Relaxed crystal structures

Zr5N3 (C2/c), relaxed in r2SCAN:
{"group": "C2/c", "cell": {"a": 11.064, "b": 5.651, "c": 8.325, "beta": 111.29}, "sites": [["Zr", "4e", 0, 0.1809, 0.25], ["Zr", "8f", 0.0909, 0.3321, 0.9466], ["Zr", "8f", 0.202, 0.1606, 0.6521], ["N", "8f", 0.1045, 0.5043, 0.1935], ["N", "4a", 0, 0, 0]]}
